Relaxed crystal structures

CaTiTeO6 (P312), relaxed in r2SCAN:
{"group": "P312", "cell": {"a": 5.16, "c": 5.006}, "sites": [["Ca", "1a", 0, 0, 0], ["Ti", "1d", "1/3", "2/3", 0.5], ["Te", "1f", "2/3", "1/3", 0.5], ["O", "6l", 0.3758, 0.0061, 0.7131]]}
